Relaxed surfaces of Si13Hf12 (P2/m)

Miller indices refer to the conventional cell with roughly a = 3.7 Å, b = 3.7 Å, c = 62.1 Å, beta = 90.7°. A slab's termination, or an adsorbate's site, needn't be the most stable one. Unless it was free, the lattice is the bulk crystal's, which may come from another functional.

A (001) slab (24 Hf and 26 Si atoms), relaxed in r2SCAN:
50
Lattice="3.6803 0 0 0 3.7309 0 0 0 75.5543" pbc="T T F"
Si 0 3.193 7.563
Si 1.84 3.193 9.068
Hf 0 1.328 9.768
Hf 1.84 3.193 11.831
Si 0 1.328 12.472
Si 0 3.193 14.024
Hf 1.84 1.328 14.709
Hf 0 3.193 16.734
Si 1.84 1.328 17.398
Si 1.84 3.193 18.939
Hf 0 1.328 19.607
Hf 1.84 3.193 21.64
Si 0 1.328 22.304
Si 0 3.193 23.842
Hf 1.84 1.327 24.508
Hf 0 3.193 26.541
Si 1.84 1.327 27.206
Si 1.84 3.193 28.744
Hf 0 1.327 29.409
Hf 1.84 3.192 31.443
Si 0 1.327 32.107
Si 0 3.192 33.645
Hf 1.84 1.327 34.31
Hf 0 3.192 36.343
Si 1.84 1.327 37.008
Si 1.84 3.192 38.546
Hf 0 1.327 39.211
Hf 1.84 3.192 41.244
Si 0 1.326 41.909
Si 0 3.192 43.447
Hf 1.84 1.326 44.112
Hf 0 3.192 46.145
Si 1.84 1.326 46.81
Si 1.84 3.192 48.348
Hf 0 1.326 49.013
Hf 1.84 3.191 51.046
Si 0 1.326 51.712
Si 0 3.191 53.251
Hf 1.84 1.326 53.914
Hf 0 3.191 55.947
Si 1.84 1.326 56.615
Si 1.84 3.191 58.156
Hf 0 1.326 58.821
Hf 1.84 3.191 60.846
Si 0 1.326 61.53
Si 0 3.191 63.082
Hf 1.84 1.326 63.723
Hf 0 3.191 65.786
Si 1.84 1.326 66.486
Si 0 1.325 67.992

A (110) slab (96 Hf and 104 Si atoms), relaxed in r2SCAN with the first 92 atoms held:
200
Lattice="5.2407 0 0 -0.561 62.1102 0 0 0 24.7892" pbc="T T F"
Si 3.003 12.207 10.261
Hf 0.382 12.876 10.267
Hf 3.003 14.908 10.285
Si 0.383 15.573 10.291
Si 3.003 22.014 10.349
Hf 0.383 22.679 10.355
Hf 3.004 24.713 10.373
Si 0.383 25.377 10.379
Si 3.004 31.819 10.436
Hf 0.384 32.483 10.442
Hf 3.004 34.518 10.461
Si 0.384 35.181 10.467
Si 3.004 41.623 10.524
Hf 0.384 42.288 10.53
Hf 3.005 44.321 10.549
Si 0.154 61.327 10.473
Si 0.384 44.987 10.555
Si 3.005 51.43 10.612
Hf 0.384 52.095 10.618
Hf 3.011 54.123 10.642
Si 0.39 54.801 10.648
Si 1.705 7.285 11.522
Hf 4.325 7.964 11.527
Hf 1.711 9.991 11.551
Si 4.331 10.657 11.557
Si 1.711 17.1 11.615
Hf 4.331 17.766 11.621
Hf 1.711 19.799 11.639
Si 4.331 20.464 11.645
Si 1.941 0.76 11.697
Si 1.711 26.905 11.703
Hf 4.332 27.569 11.709
Hf 1.712 29.604 11.727
Si 4.332 30.268 11.733
Si 1.712 36.709 11.79
Hf 4.332 37.374 11.796
Hf 1.712 39.408 11.815
Si 4.332 40.073 11.821
Si 1.712 46.513 11.878
Hf 4.333 47.179 11.884
Hf 1.713 49.211 11.903
Si 4.333 49.88 11.908
Si 1.721 56.324 11.974
Hf 4.34 57.014 11.979
Hf 1.755 58.985 12.032
Si 4.386 59.797 12.049
Si 0.365 2.267 12.74
Hf 2.996 3.079 12.757
Hf 0.411 5.05 12.81
Si 3.031 5.74 12.815
Si 0.418 12.183 12.881
Hf 3.039 12.853 12.887
Hf 0.419 14.884 12.905
Si 3.039 15.55 12.911
Si 0.419 21.991 12.969
Hf 3.039 22.656 12.975
Hf 0.419 24.689 12.993
Si 3.039 25.354 12.999
Si 0.419 31.796 13.056
Hf 3.04 32.46 13.062
Hf 0.419 34.494 13.081
Si 3.04 35.158 13.087
Si 0.42 41.6 13.144
Si 2.81 61.304 13.093
Hf 3.04 42.265 13.15
Hf 0.42 44.298 13.169
Si 3.04 44.964 13.175
Si 0.421 51.407 13.232
Hf 3.041 52.072 13.238
Hf 0.427 54.1 13.262
Si 3.046 54.778 13.268
Si 4.361 7.262 14.142
Hf 1.74 7.94 14.147
Hf 4.367 9.968 14.171
Si 1.746 10.634 14.177
Si 4.367 17.076 14.235
Hf 1.747 17.742 14.241
Si 4.598 0.736 14.317
Hf 4.367 19.775 14.259
Si 1.747 20.441 14.265
Si 4.368 26.882 14.323
Hf 1.747 27.546 14.329
Hf 4.368 29.58 14.347
Si 1.747 30.244 14.353
Si 4.368 36.686 14.41
Hf 1.748 37.351 14.416
Hf 4.368 39.385 14.435
Si 1.748 40.049 14.441
Si 4.369 46.49 14.498
Hf 1.748 47.156 14.504
Hf 4.369 49.188 14.523
Si 1.748 49.857 14.528
Si 0.166 2.72 7.208
Si 2.847 5.944 7.478
Si 0.34 12.28 7.489
Si 2.968 15.608 7.535
Si 0.351 22.053 7.59
Si 2.972 25.394 7.621
Hf 2.772 3.295 7.661
Hf 0.264 5.264 7.684
Si 0.351 31.855 7.679
Si 2.972 35.196 7.709
Hf 3.017 12.951 7.765
Hf 0.404 14.925 7.777
Si 0.352 41.659 7.767
Si 2.972 45.001 7.797
Hf 3.028 22.733 7.852
Hf 0.408 24.709 7.869
Hf 3.028 32.535 7.939
Si 0.348 51.463 7.853
Si 2.967 54.802 7.889
Hf 0.408 34.511 7.957
Hf 3.029 42.339 8.027
Hf 0.408 44.316 8.045
Hf 3.027 52.139 8.116
Hf 0.404 54.111 8.134
Si 3.615 61.114 8.48
Si 4.292 1.269 8.591
Si 4.28 7.484 8.69
Si 1.712 10.672 8.681
Si 4.348 17.195 8.748
Si 1.73 20.434 8.769
Si 4.351 26.991 8.829
Si 1.731 30.235 8.857
Si 4.351 36.795 8.916
Si 1.731 40.039 8.945
Hf 1.662 7.996 8.975
Hf 4.336 10.143 8.96
Hf 1.73 17.724 9.035
Si 4.352 46.6 9.004
Si 1.731 49.845 9.037
Hf 4.353 19.9 9.051
Hf 1.733 27.521 9.12
Hf 4.353 29.7 9.139
Si 4.348 56.361 9.1
Hf 1.733 37.325 9.207
Hf 4.354 39.504 9.227
Hf 1.734 47.13 9.296
Hf 4.353 49.31 9.316
Si 1.766 59.745 9.337
Hf 1.741 56.969 9.412
Hf 4.397 58.981 9.552
Si 2.929 2.402 10.147
Hf 0.321 3.173 10.105
Hf 2.95 5.148 10.19
Si 0.308 5.845 10.233
Si 4.443 56.219 14.556
Hf 1.802 56.916 14.599
Si 1.822 59.661 14.643
Hf 4.43 58.89 14.685
Hf 0.354 3.083 15.238
Hf 3.01 5.095 15.377
Si 2.985 2.318 15.453
Hf 0.398 12.753 15.473
Hf 3.017 14.934 15.493
Hf 0.398 22.56 15.563
Hf 3.018 24.739 15.582
Si 0.403 5.702 15.69
Hf 0.398 32.364 15.65
Hf 3.019 34.542 15.67
Hf 0.399 42.164 15.738
Si 3.021 12.218 15.752
Si 0.399 15.463 15.785
Si 3.02 22.025 15.844
Hf 3.022 44.34 15.754
Hf 0.415 51.92 15.829
Hf 3.089 54.068 15.814
Si 0.4 25.269 15.873
Si 3.021 31.829 15.932
Si 0.401 35.072 15.961
Si 3.021 41.629 16.02
Si 0.403 44.868 16.041
Si 3.039 51.392 16.108
Si 0.471 54.58 16.099
Si 0.46 60.795 16.199
Si 1.136 0.95 16.309
Hf 4.347 7.953 16.655
Hf 1.724 9.924 16.673
Hf 4.343 17.747 16.744
Hf 1.723 19.724 16.762
Hf 4.343 27.552 16.832
Hf 1.723 29.529 16.85
Si 1.785 7.262 16.901
Si 4.403 10.6 16.936
Hf 4.344 37.355 16.92
Hf 1.724 39.331 16.937
Si 1.779 17.063 16.992
Si 4.399 20.404 17.022
Hf 4.347 47.138 17.012
Hf 1.734 49.113 17.024
Si 1.779 26.867 17.08
Si 4.4 30.209 17.11
Hf 4.487 56.799 17.105
Hf 1.979 58.769 17.128
Si 1.78 36.67 17.168
Si 4.4 40.011 17.199
Si 1.783 46.456 17.254
Si 4.411 49.784 17.3
Si 1.904 56.12 17.312
Si 4.586 59.344 17.581

A (11-2) slab (96 Hf and 104 Si atoms), relaxed in r2SCAN with the first 72 atoms held:
200
Lattice="5.2407 0 0 -0.4894 62.2843 0 0 0 25.582" pbc="T T F"
Hf 1.82 47.781 10.924
Si 0.297 61.957 10.94
Si 4.44 47.117 10.974
Hf 1.782 10.5 11.108
Si 4.402 11.163 11.058
Si 1.777 7.801 11.306
Hf 4.396 8.477 11.254
Hf 0.491 25.267 11.308
Si 3.111 25.93 11.258
Si 0.49 22.576 11.511
Hf 3.111 23.239 11.461
Hf 4.44 40.031 11.508
Si 1.819 40.694 11.458
Si 4.44 37.34 11.711
Hf 1.819 38.003 11.661
Hf 3.154 54.793 11.715
Si 0.533 55.469 11.663
Si 3.148 52.107 11.912
Hf 0.528 52.77 11.861
Si 2.013 1.313 12.03
Hf 0.49 15.489 12.045
Si 3.11 16.153 11.995
Si 0.49 12.796 12.249
Hf 3.11 13.463 12.198
Hf 4.439 30.254 12.246
Si 1.819 30.916 12.196
Si 4.439 27.564 12.449
Hf 1.819 28.226 12.399
Hf 3.148 45.018 12.446
Si 0.527 45.682 12.396
Si 3.147 42.327 12.649
Hf 0.527 42.991 12.599
Si 4.529 60.565 12.64
Si 3.102 6.37 12.725
Hf 1.898 59.754 12.69
Hf 0.483 5.682 12.778
Hf 4.483 57.785 12.804
Si 0.437 2.902 12.942
Hf 3.068 3.713 12.892
Si 1.818 21.14 12.933
Si 1.864 57.098 12.857
Hf 4.439 20.477 12.983
Hf 1.818 18.449 13.136
Si 0.527 35.904 13.133
Si 4.439 17.785 13.186
Hf 3.147 35.242 13.183
Hf 0.527 33.213 13.336
Si 4.476 50.671 13.333
Si 3.147 32.551 13.386
Hf 1.856 50.004 13.384
Hf 4.476 47.978 13.537
Si 1.856 47.314 13.587
Si 2.953 62.154 13.552
Hf 4.438 10.697 13.721
Si 1.818 11.361 13.67
Si 4.433 7.998 13.919
Hf 1.812 8.674 13.867
Hf 3.147 25.464 13.921
Si 0.526 26.127 13.871
Si 3.147 22.773 14.124
Hf 0.526 23.436 14.074
Hf 1.855 40.229 14.121
Si 4.476 40.891 14.071
Si 1.855 37.538 14.324
Hf 4.475 38.2 14.274
Hf 0.57 54.99 14.328
Si 3.189 55.666 14.276
Si 0.564 52.304 14.524
Hf 3.184 52.968 14.474
Si 4.669 1.51 14.642
Si 0.526 16.35 14.608
Hf 3.146 15.686 14.658
Si 0.233 2.88 7.395
Si 2.909 6.113 7.387
Si 1.73 20.714 7.578
Hf 0.324 5.455 7.652
Hf 2.841 3.492 7.795
Si 4.355 17.392 7.831
Si 0.439 35.471 7.778
Hf 4.407 20.056 7.897
Hf 1.792 18.09 8.048
Si 3.065 32.145 8.034
Si 4.389 50.241 7.971
Hf 3.116 34.812 8.1
Hf 0.502 32.845 8.247
Si 1.781 46.915 8.227
Si 1.734 10.985 8.316
Hf 1.826 49.584 8.296
Hf 4.457 47.616 8.425
Si 4.346 7.746 8.458
Si 0.462 25.685 8.514
Hf 4.408 10.367 8.603
Si 3.116 22.399 8.641
Hf 1.725 8.309 8.711
Si 4.412 40.449 8.715
Hf 3.136 25.061 8.816
Si 1.825 37.159 8.84
Si 4.36 1.552 8.894
Hf 0.496 22.984 8.893
Si 3.115 55.214 8.921
Hf 1.845 39.823 9.017
Si 0.535 51.929 9.036
Si 3.757 61.568 8.966
Si 0.494 15.877 9.137
Hf 4.446 37.746 9.092
Hf 0.551 54.583 9.219
Si 4.445 30.625 9.336
Hf 3.155 52.511 9.293
Si 3.111 12.664 9.391
Hf 3.118 15.374 9.465
Si 3.161 45.4 9.538
Hf 0.495 13.207 9.632
Si 1.832 27.396 9.568
Hf 1.828 30.121 9.665
Hf 4.458 27.944 9.822
Si 0.543 42.163 9.768
Hf 0.544 44.891 9.861
Si 1.909 60.285 9.945
Hf 3.169 42.713 10.022
Si 4.489 56.888 9.982
Si 0.376 6.25 10.144
Hf 0.391 3.576 10.242
Hf 3.015 5.553 10.154
Hf 4.542 59.537 10.219
Si 3 2.816 10.347
Si 4.372 20.971 10.347
Hf 1.885 57.518 10.253
Hf 1.773 20.277 10.372
Hf 4.395 18.248 10.528
Si 3.081 35.732 10.547
Si 1.753 17.56 10.605
Hf 0.481 35.038 10.572
Hf 3.105 33.007 10.728
Si 1.792 50.502 10.745
Si 0.463 32.318 10.804
Hf 4.434 49.817 10.765
Si 3.174 12.965 14.837
Hf 0.532 13.651 14.817
Si 4.503 31.149 14.778
Hf 1.861 30.46 14.854
Si 1.885 27.735 15.035
Hf 4.485 28.429 15.01
Si 3.213 45.907 14.977
Hf 0.571 45.22 15.054
Si 0.594 42.497 15.235
Hf 3.193 43.19 15.21
Si 1.966 60.651 15.235
Hf 3.081 5.949 15.329
Hf 4.575 59.892 15.34
Hf 0.424 3.93 15.363
Si 4.59 57.217 15.438
Hf 1.951 57.914 15.428
Si 3.057 3.182 15.637
Si 0.477 6.58 15.6
Hf 1.797 20.755 15.56
Hf 4.422 18.576 15.721
Si 4.423 21.305 15.814
Hf 0.508 35.523 15.76
Hf 3.138 33.346 15.917
Hf 4.471 50.26 15.95
Si 1.805 18.067 16.044
Si 3.134 36.072 16.014
Hf 1.848 48.094 16.117
Si 0.521 32.842 16.246
Si 1.855 50.803 16.191
Hf 1.811 10.956 16.289
Hf 4.415 8.884 16.363
Si 4.472 47.59 16.445
Si 4.431 11.538 16.546
Hf 0.52 25.721 16.49
Si 1.209 1.899 16.616
Hf 3.121 23.644 16.565
Si 1.851 8.253 16.661
Si 3.141 26.308 16.742
Hf 4.47 40.483 16.689
Si 0.606 61.916 16.688
Hf 1.83 38.407 16.766
Si 0.554 23.018 16.867
Si 1.85 41.068 16.941
Hf 3.241 55.158 16.871
Hf 0.558 53.1 16.979
Si 4.504 37.782 17.068
Si 0.62 55.722 17.124
Hf 0.509 15.851 17.157
Hf 3.14 13.883 17.286
Hf 4.464 30.622 17.335
Si 3.232 52.483 17.266
Si 3.185 16.552 17.355
Hf 1.85 28.656 17.482
Si 1.901 31.322 17.548
Hf 3.174 45.377 17.534
Si 0.577 13.226 17.611
Hf 0.559 43.412 17.685
Si 4.527 27.997 17.804
Si 0.611 46.075 17.751
Hf 2.125 59.975 17.787
Hf 4.642 58.013 17.93
Si 3.236 42.753 18.004
Si 2.057 57.354 18.195
Si 4.733 60.587 18.187

A (11-3) slab (96 Hf and 104 Si atoms), relaxed in r2SCAN with the first 120 atoms held:
200
Lattice="5.2407 0 0 2.1667 62.5361 0 0 0 29.9655" pbc="T T F"
Hf 5.768 53.013 11.874
Si 1.819 40.93 11.976
Si 3.148 52.352 11.952
Si 0.446 6.383 12.074
Hf 4.44 40.27 12.053
Hf 3.067 5.698 12.155
Hf 1.819 38.25 12.291
Si 4.529 60.833 12.326
Si 3.021 2.928 12.435
Hf 0.411 3.735 12.351
Si 3.111 26.171 12.393
Si 4.44 37.59 12.369
Hf 7.139 60.025 12.41
Hf 5.731 25.51 12.47
Hf 4.483 58.063 12.606
Hf 3.111 23.49 12.708
Si 5.768 45.953 12.704
Si 7.105 57.378 12.688
Si 4.402 11.409 12.809
Si 5.731 22.83 12.785
Hf 3.148 45.292 12.782
Hf 1.782 10.748 12.887
Hf 5.768 43.272 13.019
Hf 4.396 8.733 13.118
Si 1.819 31.192 13.121
Si 3.147 42.612 13.097
Si 1.777 8.06 13.198
Hf 4.439 30.533 13.199
Si 2.953 62.459 13.171
Hf 1.819 28.512 13.436
Si 4.476 50.977 13.432
Si 3.11 16.433 13.538
Si 4.439 27.853 13.514
Hf 1.856 50.313 13.511
Hf 5.731 15.772 13.615
Hf 4.476 48.295 13.748
Si 5.768 36.214 13.85
Si 1.856 47.634 13.826
Si 0.49 13.089 13.931
Hf 3.11 13.754 13.853
Hf 3.147 35.555 13.927
Si 2.013 1.607 14.192
Si 3.147 32.875 14.242
Hf 5.767 33.534 14.165
Hf 5.81 55.334 14.245
Si 3.189 56.007 14.165
Hf 4.439 20.794 14.344
Si 1.818 21.455 14.266
Hf 3.184 53.319 14.476
Hf 1.818 18.775 14.581
Si 4.476 41.236 14.578
Si 5.804 52.658 14.554
Si 3.102 6.689 14.676
Si 4.439 18.114 14.659
Hf 1.855 40.576 14.656
Hf 0.483 6.004 14.757
Hf 4.475 38.556 14.893
Si 7.185 61.139 14.928
Si 0.437 3.234 15.038
Hf 3.068 4.041 14.953
Si 5.767 26.477 14.995
Si 1.855 37.896 14.971
Hf 4.555 60.331 15.013
Hf 3.147 25.817 15.072
Hf 7.139 58.369 15.208
Hf 5.767 23.797 15.31
Si 3.184 46.259 15.306
Si 4.52 57.684 15.29
Si 1.818 11.715 15.411
Si 3.147 23.136 15.387
Hf 5.804 45.598 15.384
Hf 4.438 11.054 15.489
Hf 3.183 43.579 15.622
Hf 1.812 9.039 15.72
Si 4.475 31.498 15.723
Si 5.804 42.918 15.699
Si 3.442 0.229 15.774
Si 4.433 8.366 15.8
Hf 1.855 30.839 15.801
Hf 4.475 28.818 16.038
Si 1.891 51.284 16.035
Si 5.767 16.739 16.14
Si 1.855 28.159 16.116
Hf 4.512 50.619 16.113
Hf 3.146 16.078 16.218
Si 4.512 47.94 16.428
Hf 1.891 48.601 16.35
Si 3.146 13.396 16.533
Hf 0.526 14.06 16.455
Hf 5.803 35.861 16.529
Si 3.183 36.52 16.452
Si 4.669 1.914 16.794
Si 5.803 33.181 16.844
Hf 3.183 33.84 16.767
Hf 3.226 55.64 16.847
Si 5.845 56.313 16.767
Hf 1.854 21.1 16.946
Si 4.475 21.761 16.868
Hf 5.84 53.625 17.078
Hf 4.474 19.081 17.183
Si 1.891 41.543 17.18
Si 3.22 52.964 17.156
Si 0.518 6.995 17.278
Si 1.854 18.42 17.261
Hf 4.511 40.883 17.258
Hf 3.139 6.31 17.36
Hf 1.891 38.862 17.495
Si 4.601 61.445 17.53
Si 3.093 3.54 17.64
Hf 0.483 4.348 17.555
Si 3.183 26.783 17.597
Si 4.511 38.202 17.573
Hf 7.211 60.638 17.615
Hf 5.803 26.123 17.674
Hf 4.555 58.675 17.81
Hf 3.182 24.103 17.912
Si 7.176 57.99 17.892
Si 4.474 12.021 18.013
Si 5.803 23.443 17.99
Hf 1.854 11.36 18.092
Si 5.672 45.313 7.369
Hf 3.109 44.667 7.716
Si 3.053 42.004 7.758
Hf 5.73 42.713 7.944
Si 4.394 50.311 8.083
Si 1.821 47.044 8.365
Hf 1.828 49.709 8.434
Hf 4.441 47.634 8.594
Si 3.103 55.319 8.814
Si 4.441 40.552 9.13
Si 5.763 52.058 9.078
Hf 5.778 54.727 9.176
Hf 3.146 52.645 9.316
Hf 1.821 40.026 9.486
Si 1.789 37.302 9.632
Si 7.126 60.282 9.634
Hf 4.464 37.971 9.806
Si 4.444 57.073 9.829
Hf 4.463 59.739 9.941
Si 3.083 45.688 10.125
Hf 7.07 57.652 10.062
Hf 5.722 44.991 10.177
Si 4.394 30.842 10.384
Hf 3.098 42.969 10.416
Si 5.698 42.28 10.522
Si 5.741 61.987 10.531
Hf 1.825 30.193 10.722
Si 1.753 27.515 10.795
Si 1.792 50.704 10.847
Hf 4.434 50.023 10.882
Hf 4.424 28.229 10.955
Si 3.159 35.82 10.995
Hf 1.826 47.998 11.13
Si 4.45 47.342 11.234
Hf 5.784 35.327 11.346
Si 5.776 32.592 11.377
Si 4.678 1.257 11.566
Hf 3.159 33.153 11.6
Hf 3.145 55.034 11.624
Si 5.737 55.717 11.589
Hf 4.477 9.339 18.341
Si 0.777 0.58 18.399
Si 1.885 8.656 18.377
Hf 4.463 31.22 18.365
Hf 1.838 29.046 18.62
Si 1.846 31.781 18.589
Si 3.173 17.031 18.732
Hf 5.796 16.375 18.836
Si 4.463 28.553 18.971
Hf 3.198 36.144 19.011
Si 0.589 13.669 19.118
Hf 3.188 14.35 19.083
Hf 5.797 34.18 19.243
Si 5.87 36.858 19.17
Si 1.881 2.386 19.434
Si 1.924 22.093 19.443
Hf 4.524 21.404 19.549
Si 3.228 33.531 19.582
Si 4.539 18.685 19.84
Hf 1.9 19.382 19.788
Hf 0.552 6.721 19.903
Hf 3.159 4.634 20.025
Si 3.178 7.3 20.136
Hf 3.158 26.402 20.16
Si 0.496 4.091 20.332
Si 5.833 27.071 20.333
Hf 5.801 24.347 20.48
Hf 4.476 11.728 20.649
Hf 1.844 9.646 20.79
Si 3.181 23.821 20.836
Si 1.859 12.315 20.888
Si 4.519 9.054 21.152
Hf 3.181 16.739 21.372
Hf 0.553 14.664 21.531
Si 5.801 17.329 21.601
Si 3.228 14.062 21.882
Hf 1.892 21.66 22.022
Hf 4.513 19.706 22.249
Si 4.569 22.369 22.207
Si 1.95 19.06 22.596

A (101) slab (72 Hf and 78 Si atoms), relaxed in r2SCAN with the first 64 atoms held:
150
Lattice="3.6803 0 0 0 62.2719 0 0 0 28.4816" pbc="T T F"
Si 1.84 51.396 11.83
Si 0 25.276 11.862
Hf 0 49.194 11.99
Hf 0 22.584 12.058
Si 1.84 20.387 12.218
Si 0 46.504 12.186
Hf 1.84 44.306 12.346
Hf 1.84 17.695 12.414
Si 1.84 41.614 12.543
Si 0 15.497 12.574
Hf 0 39.417 12.703
Hf 0 12.807 12.77
Si 1.84 10.605 12.931
Si 0 36.725 12.899
Si 1.84 59.883 13.008
Hf 1.84 7.92 13.135
Hf 1.84 34.528 13.059
Si 0 5.713 13.298
Si 1.84 31.836 13.255
Hf 1.84 57.111 13.275
Si 0 61.424 13.296
Hf 0 29.638 13.415
Si 0 54.894 13.438
Hf 0 3.062 13.539
Si 0 26.947 13.611
Hf 0 52.195 13.642
Hf 1.84 24.748 13.771
Si 1.84 49.997 13.802
Si 1.84 22.057 13.967
Hf 1.84 47.303 13.999
Hf 0 19.859 14.127
Si 0 45.105 14.159
Si 0 17.167 14.323
Hf 0 42.413 14.355
Hf 1.84 14.969 14.483
Si 1.84 40.215 14.515
Si 1.84 12.275 14.679
Hf 1.84 37.524 14.711
Hf 0 10.077 14.839
Si 0 35.325 14.871
Hf 0 59.21 14.942
Si 0 7.378 15.043
Hf 0 32.634 15.067
Si 0 0.848 15.186
Hf 1.84 5.161 15.207
Si 1.84 30.436 15.227
Si 0 56.559 15.184
Hf 1.84 54.352 15.347
Hf 1.84 27.744 15.423
Si 1.84 2.389 15.473
Si 0 25.547 15.583
Si 1.84 51.667 15.551
Hf 0 49.465 15.711
Hf 0 22.855 15.779
Si 1.84 20.657 15.939
Si 0 46.775 15.907
Hf 1.84 17.966 16.135
Hf 1.84 44.577 16.068
Si 0 15.768 16.295
Si 1.84 41.885 16.264
Hf 0 39.688 16.424
Hf 0 13.078 16.491
Si 0 36.996 16.62
Si 1.84 10.876 16.652
Si 0 55.92 7.713
Si 1.84 50.976 8.021
Hf 0 58.781 8.018
Hf 1.84 53.855 8.08
Si 0 46.083 8.374
Hf 0 48.934 8.43
Si 1.84 41.192 8.731
Hf 1.84 44.042 8.785
Si 0 36.302 9.087
Hf 0 39.152 9.142
Si 1.84 31.412 9.443
Si 0 61.285 9.383
Hf 1.84 34.261 9.498
Hf 1.84 56.867 9.561
Si 1.84 59.77 9.573
Si 0 54.633 9.743
Si 0 26.525 9.791
Hf 0 29.372 9.853
Hf 0 51.908 9.875
Si 1.84 49.734 10.1
Si 1.84 21.654 10.166
Hf 1.84 24.482 10.203
Hf 1.84 47.011 10.237
Si 0 16.768 10.522
Si 0 44.84 10.456
Hf 0 19.601 10.563
Hf 0 42.119 10.593
Si 1.84 39.95 10.812
Si 1.84 11.879 10.881
Hf 1.84 14.713 10.919
Hf 1.84 37.23 10.949
Si 0 35.062 11.168
Si 0 6.972 11.262
Hf 0 9.819 11.276
Hf 0 32.341 11.305
Hf 0 58.93 11.313
Si 0 0.641 11.424
Si 1.84 2.16 11.471
Si 1.84 30.171 11.525
Si 0 56.278 11.478
Hf 1.84 4.874 11.627
Hf 1.84 54.087 11.617
Hf 1.84 27.449 11.659
Hf 1.84 34.823 16.823
Hf 1.84 8.185 16.865
Hf 1.84 57.398 16.855
Si 0 5.994 17.004
Si 1.84 32.1 16.957
Si 1.84 60.112 17.011
Si 0 61.63 17.057
Hf 0 3.342 17.168
Hf 0 29.931 17.176
Hf 0 52.453 17.205
Si 0 55.3 17.22
Si 0 27.21 17.313
Hf 1.84 25.042 17.532
Hf 1.84 47.559 17.562
Si 1.84 50.393 17.6
Si 1.84 22.321 17.669
Hf 0 20.153 17.889
Hf 0 42.671 17.918
Si 0 17.432 18.025
Si 0 45.504 17.959
Hf 1.84 15.261 18.245
Hf 1.84 37.79 18.278
Si 1.84 40.618 18.316
Si 1.84 12.538 18.381
Hf 0 10.364 18.607
Hf 0 32.9 18.629
Si 0 7.639 18.738
Si 0 35.747 18.691
Si 1.84 2.502 18.909
Hf 1.84 5.405 18.921
Hf 1.84 28.01 18.984
Si 1.84 30.86 19.038
Si 0 0.987 19.098
Hf 0 23.12 19.34
Si 0 25.97 19.394
Hf 1.84 18.23 19.697
Si 1.84 21.08 19.75
Hf 0 13.338 20.052
Si 0 16.189 20.108
Hf 1.84 8.417 20.402
Hf 0 3.491 20.463
Si 1.84 11.296 20.461
Si 0 6.352 20.768
